Relaxed structures: Cmc21 BaZnF4(010) on P63/mmc MoSe2(0001)

3 cells of BaZnF4(010) on 8 of MoSe2(0001), with [001] along [1-100]; the film is strained by +4.8% and −0.5% in the plane and −1.8% along its normal. The learned potential PET-MAD placed the film on the substrate, for up to three pairs of terminations. DFT then relaxed up to 6 Å on each side of the interface, with the rest of the substrate held and the rest of the film rigid, and the same atoms of each slab alone.

The interface (18 Ba, 72 F, 32 Mo, 64 Se and 18 Zn atoms), relaxed in r2SCAN+rVV10:
204
Lattice="0 5.733 0 -13.2399 0 0 0 0 60.48" pbc="T T F"
Se -11.58 0.955 7.593
Se -8.27 0.955 7.593
Se -4.96 0.955 7.593
Se -1.65 0.955 7.593
Se -13.235 3.822 7.593
Se -9.925 3.822 7.593
Se -6.615 3.822 7.593
Se -3.305 3.822 7.593
Mo -13.237 1.91 9.248
Mo -9.927 1.91 9.248
Mo -6.617 1.91 9.248
Mo -3.307 1.91 9.248
Mo -11.582 4.777 9.248
Mo -8.272 4.777 9.248
Mo -4.962 4.777 9.248
Mo -1.652 4.777 9.248
Se -11.582 0.954 10.896
Se -8.272 0.954 10.896
Se -4.962 0.954 10.896
Se -1.653 0.954 10.896
Se -13.237 3.821 10.896
Se -9.928 3.821 10.896
Se -6.617 3.821 10.896
Se -3.307 3.821 10.896
Se -9.93 1.911 14.181
Se -6.62 1.911 14.181
Se -3.31 1.911 14.181
Se 0 1.911 14.181
Se -11.585 4.777 14.181
Se -8.275 4.777 14.181
Se -4.965 4.777 14.181
Se -1.655 4.777 14.181
Mo -11.585 0.956 15.841
Mo -8.275 0.956 15.841
Mo -4.965 0.956 15.841
Mo -1.655 0.956 15.841
Mo -9.93 3.822 15.841
Mo -6.62 3.822 15.841
Mo -3.31 3.822 15.841
Mo 0 3.822 15.841
Se -9.93 1.911 17.5
Se -6.62 1.911 17.5
Se -3.31 1.911 17.5
Se 0 1.911 17.5
Se -11.585 4.777 17.5
Se -8.275 4.777 17.5
Se -4.965 4.777 17.5
Se -1.655 4.777 17.5
Se -11.585 0.956 20.744
Se -8.275 0.956 20.744
Se -4.965 0.956 20.744
Se -1.655 0.956 20.744
Se -9.93 3.822 20.744
Se -6.62 3.822 20.744
Se -3.31 3.822 20.744
Se 0 3.822 20.744
Mo -9.93 1.911 22.404
Mo -6.62 1.911 22.404
Mo -3.31 1.911 22.404
Mo 0 1.911 22.404
Mo -11.585 4.777 22.404
Mo -8.275 4.777 22.404
Mo -4.965 4.777 22.404
Mo -1.655 4.777 22.404
Se -11.585 0.956 24.063
Se -8.275 0.956 24.063
Se -4.965 0.956 24.063
Se -1.655 0.956 24.063
Se -9.93 3.822 24.063
Se -6.62 3.822 24.063
Se -3.31 3.822 24.063
Se 0 3.822 24.063
Se -9.935 1.91 27.305
Se -6.625 1.913 27.303
Se -3.317 1.903 27.308
Se -0.005 1.899 27.309
Se -11.589 4.777 27.3
Se -8.28 4.779 27.302
Se -4.971 4.779 27.302
Se -1.661 4.775 27.297
Mo -11.585 0.947 28.965
Mo -1.662 0.943 28.966
Mo -8.279 0.955 28.958
Mo -4.976 0.951 28.963
Mo -9.936 3.826 28.959
Mo -6.625 3.828 28.959
Mo -3.315 3.822 28.954
Mo -0.006 3.82 28.951
Se -9.929 1.919 30.608
Se -6.63 1.923 30.606
Se -3.319 1.911 30.611
Se -0.004 1.907 30.611
Se -11.597 4.768 30.617
Se -8.281 4.778 30.626
Se -4.965 4.772 30.622
Se -1.658 4.763 30.61
F -6.275 0.446 33.225
F -10.693 0.466 33.233
F -1.865 0.5 33.25
F -10.693 3.23 33.676
F -6.279 3.222 33.682
F -1.866 3.242 33.668
Ba -8.488 1.85 34.141
Ba -12.902 1.876 34.204
Ba -4.07 1.867 34.185
Zn -10.694 4.899 34.638
Zn -6.282 4.895 34.641
Zn -1.868 4.907 34.636
F -12.898 4.937 34.89
F -8.485 4.936 34.889
F -4.066 4.937 34.893
F -10.682 0.968 35.714
F -6.284 0.971 35.709
F -1.865 0.962 35.726
F -10.697 3.906 36.357
F -6.274 3.909 36.36
F -1.861 3.899 36.351
F -12.895 2.123 37.066
F -8.483 2.129 37.059
F -4.073 2.125 37.062
Zn -10.687 2.104 37.295
Zn -6.289 2.103 37.293
Zn -1.871 2.104 37.299
Ba -12.9 4.79 37.993
Ba -8.487 4.792 37.99
Ba -4.074 4.791 37.992
F -10.693 0.529 38.438
F -6.28 0.529 38.438
F -1.866 0.529 38.438
F -10.693 3.314 38.834
F -6.28 3.314 38.834
F -1.866 3.314 38.834
F -12.899 0.447 40.213
F -8.486 0.447 40.213
F -4.073 0.447 40.213
F -12.899 3.396 40.609
F -8.486 3.396 40.609
F -4.073 3.396 40.609
Ba -10.692 1.909 41.026
Ba -6.279 1.909 41.026
Ba -1.865 1.909 41.026
Zn -12.898 4.97 41.763
Zn -8.485 4.97 41.763
Zn -4.072 4.97 41.763
F -10.693 5.004 41.956
F -6.28 5.004 41.956
F -1.866 5.004 41.956
F -12.899 1.085 42.654
F -8.486 1.085 42.654
F -4.073 1.085 42.654
F -12.899 3.951 43.426
F -8.486 3.951 43.426
F -4.073 3.951 43.426
F -10.693 2.138 44.122
F -6.28 2.138 44.122
F -1.866 2.138 44.122
Zn -12.898 2.104 44.316
Zn -8.485 2.104 44.316
Zn -4.072 2.104 44.316
Ba -10.692 4.776 45.054
Ba -6.279 4.776 45.054
Ba -1.865 4.776 45.054
F -12.9 0.529 45.471
F -8.486 0.529 45.471
F -4.073 0.529 45.471
F -12.9 3.314 45.867
F -8.486 3.314 45.867
F -4.073 3.314 45.867
F -10.693 0.447 47.246
F -6.279 0.447 47.246
F -1.866 0.447 47.246
F -10.693 3.396 47.642
F -6.279 3.396 47.642
F -1.866 3.396 47.642
Ba -12.898 1.909 48.059
Ba -8.485 1.909 48.059
Ba -4.072 1.909 48.059
Zn -10.689 4.966 48.787
Zn -6.276 4.966 48.787
Zn -1.863 4.966 48.787
F -12.898 4.987 49.003
F -8.485 4.987 49.003
F -4.071 4.987 49.003
F -10.693 1.042 49.719
F -6.279 1.042 49.719
F -1.866 1.042 49.719
F -10.692 3.825 50.37
F -6.279 3.825 50.37
F -1.865 3.825 50.37
F -12.901 2.06 51.187
F -8.488 2.06 51.187
F -4.075 2.06 51.187
Zn -10.694 2.01 51.457
Zn -6.28 2.01 51.457
Zn -1.867 2.01 51.457
Ba -12.901 4.695 51.911
Ba -8.488 4.695 51.911
Ba -4.074 4.695 51.911
F -10.692 0.327 52.399
F -6.279 0.327 52.399
F -1.865 0.327 52.399
F -10.696 3.307 52.868
F -6.283 3.307 52.868
F -1.869 3.307 52.868

The strained slab of Cmc21 BaZnF4(010) alone (18 Ba, 72 F and 18 Zn atoms), relaxed in r2SCAN+rVV10:
108
Lattice="0 5.733 0 -13.2399 0 0 0 0 33.6" pbc="T T F"
F -10.687 0.449 6.969
F -6.28 0.449 6.97
F -1.866 0.45 6.972
F -10.701 3.201 7.441
F -6.289 3.201 7.439
F -1.875 3.202 7.441
Ba -12.914 1.842 7.941
Ba -8.5 1.835 7.927
Ba -4.087 1.84 7.935
Zn -10.717 4.885 8.379
Zn -6.304 4.885 8.379
Zn -1.892 4.885 8.378
F -12.891 4.92 8.655
F -8.477 4.922 8.659
F -4.066 4.919 8.654
F -10.687 0.961 9.475
F -6.275 0.962 9.474
F -1.863 0.96 9.474
F -10.686 3.905 10.113
F -6.273 3.905 10.113
F -1.86 3.904 10.111
F -12.893 2.122 10.82
F -8.481 2.121 10.824
F -4.066 2.122 10.823
Zn -10.703 2.104 11.058
Zn -6.295 2.103 11.057
Zn -1.881 2.104 11.058
Ba -12.905 4.79 11.752
Ba -8.491 4.792 11.751
Ba -4.078 4.789 11.753
F -10.694 0.529 12.201
F -6.281 0.529 12.201
F -1.868 0.529 12.201
F -10.694 3.314 12.596
F -6.281 3.314 12.596
F -1.868 3.314 12.596
F -12.901 0.447 13.975
F -8.488 0.447 13.975
F -4.074 0.447 13.975
F -12.901 3.396 14.371
F -8.488 3.396 14.371
F -4.074 3.396 14.371
Ba -10.694 1.909 14.789
Ba -6.28 1.909 14.789
Ba -1.867 1.909 14.789
Zn -12.9 4.97 15.526
Zn -8.486 4.97 15.526
Zn -4.073 4.97 15.526
F -10.694 5.004 15.719
F -6.281 5.004 15.719
F -1.868 5.004 15.719
F -12.901 1.085 16.417
F -8.487 1.085 16.417
F -4.074 1.085 16.417
F -12.901 3.951 17.188
F -8.488 3.951 17.188
F -4.074 3.951 17.188
F -10.694 2.138 17.884
F -6.281 2.138 17.884
F -1.868 2.138 17.884
Zn -12.9 2.104 18.079
Zn -8.487 2.104 18.079
Zn -4.073 2.104 18.079
Ba -10.694 4.776 18.817
Ba -6.28 4.776 18.817
Ba -1.867 4.776 18.817
F -12.901 0.529 19.234
F -8.488 0.529 19.234
F -4.075 0.529 19.234
F -12.901 3.314 19.629
F -8.488 3.314 19.629
F -4.075 3.314 19.629
F -10.694 0.447 21.008
F -6.281 0.447 21.008
F -1.868 0.447 21.008
F -10.694 3.396 21.404
F -6.281 3.396 21.404
F -1.868 3.396 21.404
Ba -12.9 1.909 21.822
Ba -8.487 1.909 21.822
Ba -4.074 1.909 21.822
Zn -10.691 4.966 22.55
Zn -6.278 4.966 22.55
Zn -1.864 4.966 22.55
F -12.899 4.987 22.766
F -8.486 4.987 22.766
F -4.073 4.987 22.766
F -10.694 1.042 23.481
F -6.281 1.042 23.481
F -1.868 1.042 23.481
F -10.694 3.825 24.132
F -6.28 3.825 24.132
F -1.867 3.825 24.132
F -12.903 2.06 24.949
F -8.49 2.06 24.949
F -4.076 2.06 24.949
Zn -10.695 2.01 25.219
Zn -6.282 2.01 25.219
Zn -1.869 2.01 25.219
Ba -12.902 4.695 25.673
Ba -8.489 4.695 25.673
Ba -4.076 4.695 25.673
F -10.694 0.327 26.161
F -6.28 0.327 26.161
F -1.867 0.327 26.161
F -10.697 3.307 26.631
F -6.284 3.307 26.631
F -1.871 3.307 26.631
